Relaxed surfaces of Sr2InAlO5 (Ima2)

Miller indices refer to the conventional cell with roughly a = 14.9 Å, b = 6.0 Å, c = 5.8 Å. A slab's termination, or an adsorbate's site, needn't be the most stable one. Unless it was free, the lattice is the bulk crystal's, which may come from another functional.

A (301) slab (6 Al, 6 In, 30 O and 12 Sr atoms), relaxed in r2SCAN with the first 21 atoms held:
54
Lattice="5.9929 0 0 -2.9964 11.3572 0 0 0 27.5244" pbc="T T F"
Sr -0.126 9.743 11.642
O -2.555 10.172 11.964
In 0 6.478 12.202
O 2.555 2.915 12.325
O 4.172 0.531 12.435
Sr 0.126 3.175 12.794
O 4.512 5.237 12.974
Al 2.539 10.99 13.217
O 1.481 5.542 13.325
Sr 3.122 7.59 13.517
O -0.442 8.02 13.839
In 2.996 4.325 14.076
O 0.442 0.763 14.199
O 1.82 9.736 14.31
Sr 2.871 1.022 14.669
O 4.477 3.084 14.849
Al 0.457 8.838 15.092
O 1.516 3.39 15.2
Sr -0.126 5.438 15.392
O 3.438 5.867 15.714
In 0 2.173 15.951
O 4.058 0.826 7.6
Sr 2.983 2.878 8.11
O 0.659 2.972 8.504
In -0.041 10.834 8.543
O 4.259 4.855 8.825
O -1.77 9.777 8.854
Sr -0.131 7.134 9.107
Sr 0.002 0.773 9.243
O 1.155 9.399 9.384
Al -0.401 3.919 9.513
O 2.498 0.859 10.155
In 2.957 8.889 10.338
O 4.756 2.633 10.517
O 0.471 5.088 10.494
O -1.497 7.531 10.945
Sr 2.911 5.248 10.988
O 1.602 7.574 11.277
Al 3.431 1.75 11.369
O -0.452 10.095 15.873
O 1.189 7.532 15.956
Sr 3.211 10.235 16.564
O 4.578 0.793 16.738
Al 2.491 6.803 16.899
O 1.663 1.287 17.002
Sr 3.079 3.492 17.216
O -0.469 3.847 17.457
O 3.322 8.104 17.657
In 0.03 11.228 17.707
O 1.741 5.493 17.868
Al 0.202 5.038 18.508
O -0.424 10.095 19.213
Sr -1.416 8.064 19.592
O -0.621 5.904 19.654

A (010) slab (8 Al, 8 In, 40 O and 16 Sr atoms), relaxed in r2SCAN with the first 30 atoms held:
72
Lattice="5.7093 0 0 0 14.9189 0 0 0 27.3503" pbc="T T F"
Al 2.947 3.73 11.72
O 2.741 9.707 11.735
O 2.741 12.672 11.735
Sr 5.708 9.182 12.051
Sr 5.708 13.196 12.051
In 2.828 0 12.177
In 2.828 7.459 12.177
Sr 5.708 1.723 12.303
Sr 5.708 5.737 12.303
O 2.741 2.247 12.618
O 2.741 5.212 12.618
Al 2.947 11.189 12.634
O 4.611 11.189 13.353
O 1.417 7.692 13.693
O 4.271 7.692 13.657
O 1.417 14.686 13.693
O 4.271 14.686 13.657
O 1.756 11.189 13.997
O 5.595 2.247 14.732
O 5.595 5.212 14.732
Al 0.092 11.189 14.716
Sr 2.853 1.723 15.048
Sr 2.853 5.737 15.048
In 5.683 0 15.173
In 5.683 7.459 15.173
Sr 2.853 9.182 15.299
Sr 2.853 13.196 15.299
Al 0.092 3.73 15.63
O 5.595 9.707 15.615
O 5.595 12.672 15.615
O 1.848 7.475 8.069
O 1.848 14.903 8.069
O 1.989 11.189 8.432
O 5.426 2.221 8.829
O 5.426 5.238 8.829
Al 0.392 11.189 8.938
In 0.151 0.119 9.143
Sr 2.908 1.771 9.115
Sr 2.908 5.689 9.115
In 0.151 7.341 9.143
Sr 2.946 9.225 9.284
Sr 2.946 13.153 9.284
O 5.431 9.687 9.448
O 5.431 12.691 9.448
Al 0.031 3.73 9.641
O 1.729 3.73 10.345
O 4.201 0.175 10.493
O 4.201 7.284 10.493
O 1.259 0.22 10.891
O 1.259 7.239 10.891
O 4.603 3.73 11.051
O 1.749 3.73 16.299
O 4.114 0.22 16.459
O 4.114 7.239 16.459
O 1.346 0.175 16.857
O 1.346 7.284 16.857
O 4.583 3.73 17.005
Al 2.886 3.73 17.709
O 2.577 9.687 17.903
O 2.577 12.691 17.903
Sr 0.091 9.225 18.066
Sr 0.091 13.153 18.066
In 3.005 0.119 18.207
Sr 0.054 1.771 18.235
Sr 0.054 5.689 18.235
In 3.005 7.341 18.207
Al 3.246 11.189 18.413
O 2.571 2.221 18.521
O 2.571 5.238 18.521
O 4.843 11.189 18.919
O 4.703 7.475 19.282
O 4.703 14.903 19.282

A (211) slab (6 Al, 6 In, 30 O and 12 Sr atoms), relaxed in r2SCAN with the first 18 atoms held:
54
Lattice="8.2771 0 0 -0.2004 8.5283 0 0 0 25.4606" pbc="T T F"
O 4.059 7.321 11.316
O 1.609 3.255 11.438
In 1.987 7.536 11.408
In 6.126 7.536 11.408
O -0.08 7.728 11.541
O 6.067 1.151 12.175
Sr -0.09 5.06 12.321
Sr 4.23 4.976 12.472
O 2.568 0.856 12.708
Al 1.775 2.381 13.015
O 2.064 6.331 13.102
O 6.202 6.738 13.328
O 0.107 2.037 13.635
Al 6.575 2.075 13.566
O 6.067 3.745 13.612
Sr 4.048 8.074 13.991
O 2.568 3.45 14.145
Sr 0.092 7.99 14.142
O 4.147 0.845 7.617
O 0.007 0.645 7.674
In 6.232 1.202 7.882
In 2.058 1.318 7.895
O 5.676 5.495 8.101
O 1.577 3.122 8.665
Sr 7.775 6.628 8.773
Sr 3.917 6.977 8.759
O 6.286 2.74 9.266
Al 5.626 4.383 9.423
O 6.006 8.318 9.425
O 2.229 0.251 9.659
O 1.663 5.774 9.941
Al 2.206 4.104 9.954
O 3.981 4.046 10.113
Sr -0.03 1.531 10.387
Sr 4.267 1.501 10.581
O 6.46 5.351 10.679
O 5.897 1.282 15.033
In 2.124 5.381 15.042
In 6.291 5.424 15.024
O 0.08 5.52 14.996
O 4.17 5.687 15.07
Sr 4.326 3.122 15.882
O 1.943 7.851 15.931
O 6.369 7.221 16.203
Al 6.244 0.364 16.549
Sr 0.255 3.005 16.608
Al 2.915 0.525 16.857
O 6.158 4.415 16.909
O 2.446 2.105 17.015
O 4.565 0.18 17.218
O 2.064 5.165 17.159
O 7.686 0.876 17.322
Sr 0.158 6.731 17.306
Sr 4.36 6.129 17.43

A (110) slab (8 Al, 8 In, 40 O and 16 Sr atoms), relaxed in r2SCAN with the first 30 atoms held:
72
Lattice="8.5306 0 0 -3.8211 10.7604 0 0 0 26.522" pbc="T T F"
Sr 7.165 2.546 11.239
Sr 5.254 7.926 11.239
Al 4.282 4.452 11.447
Al 2.371 9.832 11.447
O 5.824 5.219 11.728
O 3.914 10.599 11.728
O 1.307 1.99 11.8
O 0.339 4.676 11.768
O -0.603 7.37 11.8
O -1.571 10.056 11.768
Sr 3.655 1.299 12.735
Sr 1.745 6.68 12.735
O 3.232 4.298 12.833
O 1.321 9.678 12.833
In 1.141 3.463 13.261
In -0.77 8.843 13.261
O 7.522 2.792 13.689
O 5.611 8.172 13.689
Sr 0.554 0.198 13.787
Sr -1.357 5.578 13.787
O 1.94 2.215 14.721
O 0.03 7.595 14.721
O 4.929 1.872 14.794
O 0.998 4.91 14.754
O 3.019 7.252 14.794
O -0.913 10.29 14.754
Al 6.61 2.249 15.075
Al 4.7 7.63 15.075
Sr 3.664 4.332 15.283
Sr 1.754 9.712 15.283
O 3.103 7.649 8
In 5.071 7.851 8.043
O 5.347 1.881 8.099
Sr 6.995 0.176 8.246
Sr 5.533 4.236 8.47
O -2.229 6.594 8.917
O -2.898 9.426 9.126
O -0.155 1.557 9.287
O -0.929 4.079 9.324
O 0.802 6.767 9.348
O 2.808 1.011 9.378
Al 4.445 1.451 9.51
Al 2.496 6.922 9.541
Sr 1.402 3.444 9.688
Sr -0.336 9.032 9.789
O 3.405 5.443 10.109
O 5.34 0.004 10.168
In 1.056 0.392 10.432
In -0.786 5.803 10.398
O 4.618 2.841 10.682
O 2.762 8.161 10.833
O 5.455 6.085 15.693
O 7.354 0.788 15.828
In 3.087 1.112 16.13
In 1.226 6.504 16.097
O 4.847 8.944 16.33
O 6.61 3.53 16.417
Sr 0.64 3.317 16.701
Sr -0.938 8.645 16.852
Al 6.41 5.26 16.98
Al 4.59 10.62 17.007
O 1.254 0.872 17.178
O -0.566 5.926 17.152
O 0.461 10.604 17.193
O 1.482 8.152 17.252
O 2.373 5.156 17.36
O 3.745 2.586 17.676
Sr 5.787 1.235 18.095
Sr 3.475 7.978 18.236
O 3.634 10.321 18.42
In 3.823 4.371 18.482
O 5.441 5.525 18.483

A (411) slab (8 Al, 8 In, 40 O and 16 Sr atoms), relaxed in r2SCAN with the first 29 atoms held:
72
Lattice="8.2771 0 0 3.7377 11.1353 0 0 0 26.3307" pbc="T T F"
Al 1.775 1.148 11.677
O 4.059 6.372 11.673
Sr 7.987 9.285 11.679
In 6.126 6.546 11.83
In 10.265 6.546 11.83
Sr 4.03 9.157 11.795
Sr 8.187 3.908 11.89
Sr 4.23 3.779 12.006
O 8.197 6.684 12.019
Al 6.575 0.68 12.099
O 8.384 0.622 12.152
O 6.067 2.244 12.684
O 2.064 4.856 13.042
O 2.568 1.792 13.092
O 9.686 10.553 13.238
O 5.867 8.324 13.252
O 6.202 5.168 13.387
O 10.645 7.872 13.66
O 8.398 3.303 14.443
Sr 4.048 6.216 14.448
Al 9.852 9.215 14.446
In 2.188 3.477 14.599
In 6.326 3.477 14.599
Sr 8.369 6.088 14.564
Sr 4.249 0.839 14.659
Sr 0.292 0.71 14.775
O 4.259 3.615 14.788
Al 6.375 8.746 14.868
O 8.183 8.688 14.921
Sr 8.539 1.782 7.917
O 1.425 3.68 7.913
O 2.241 0.357 8.011
O 5.8 5.619 8.099
O 6.293 2.575 8.469
Sr 4.281 1.291 8.888
O 8.169 9.284 8.868
Al 5.709 4.125 8.992
Sr 7.833 6.506 8.992
O 3.817 9.355 8.953
Sr 4.007 6.748 9.1
In 5.972 9.82 9.087
In 10.12 9.697 9.292
Al 2.185 3.87 9.411
O 3.976 3.77 9.517
O 9.968 5.44 10.046
O 6.009 8 10.211
O 5.878 0.18 10.579
O 1.676 2.557 10.592
O 6.413 4.749 10.552
O 10.226 8.393 10.873
O 6.234 10.841 11.044
O 5.891 10.345 15.492
O 10.735 9.924 15.819
O 6.346 1.861 15.941
O 5.771 7.492 16.02
O 2.282 2.121 16.403
O 6.5 4.625 16.443
O 1.724 5.08 16.364
Sr 8.382 3.263 17.136
In 6.448 0.25 17.212
Sr 4.444 3.197 17.165
Al 5.967 6.118 17.192
In 2.34 0.274 17.424
Al 2.531 6.156 17.425
O 4.208 5.77 17.501
Sr 4.161 8.913 17.474
O 4.493 0.576 17.604
O 8.401 0.666 17.644
O 10.359 7.666 17.988
Sr 8.02 8.512 18.084
O 7.051 6.511 18.427
O 6.042 9.78 18.565

A (011) slab (6 Al, 6 In, 30 O and 12 Sr atoms), relaxed in r2SCAN with the first 18 atoms held:
54
Lattice="8.2771 0 0 -4.1386 7.4595 0 0 0 26.2072" pbc="T T F"
O 6.468 2.247 11.834
O -1.809 5.212 11.834
Al 2.176 3.73 11.972
In 2.589 0 12.201
In 6.727 0 12.201
O 0.521 0.233 12.225
O 0.521 7.227 12.225
O 2.969 2.247 12.443
O 2.969 5.212 12.443
Al -1.301 3.73 12.603
O 0.507 3.73 12.681
Sr 4.65 1.723 14.2
Sr 4.65 5.737 14.2
O 6.804 0.233 14.268
O -1.928 3.73 14.304
O -1.473 7.227 14.268
Sr 0.693 1.723 14.373
Sr 0.693 5.737 14.373
In 2.468 0.093 7.966
O 2.143 2.177 7.994
O 2.143 5.283 7.994
In 2.468 7.366 7.966
O 4.538 0.152 8.079
O -3.739 7.307 8.079
Al 6.012 3.73 8.185
O 6.709 2.193 8.315
O -1.568 5.266 8.315
Al 2.641 3.73 8.556
O 4.41 3.73 8.84
Sr 0.363 1.728 9.825
Sr 0.363 5.731 9.825
O 2.519 0.16 10.123
O 2.519 7.299 10.123
Sr 4.66 1.618 10.152
O 1.908 3.73 10.235
Sr 4.66 5.841 10.152
O 2.493 2.198 16.129
Al -1.756 3.73 16.074
O 2.493 5.261 16.129
In 6.893 0.134 16.353
O 4.809 0.227 16.437
O -3.468 7.232 16.437
In -1.384 7.326 16.353
O -0.951 2.287 16.647
O -0.951 5.173 16.647
Al 3.05 3.73 16.754
O 4.853 3.73 16.775
Sr 0.948 1.796 18.142
Sr 0.948 5.663 18.142
Sr 4.711 1.63 18.341
Sr 4.711 5.83 18.341
O 2.708 0.097 18.533
O 2.577 3.73 18.467
O 2.708 7.363 18.533
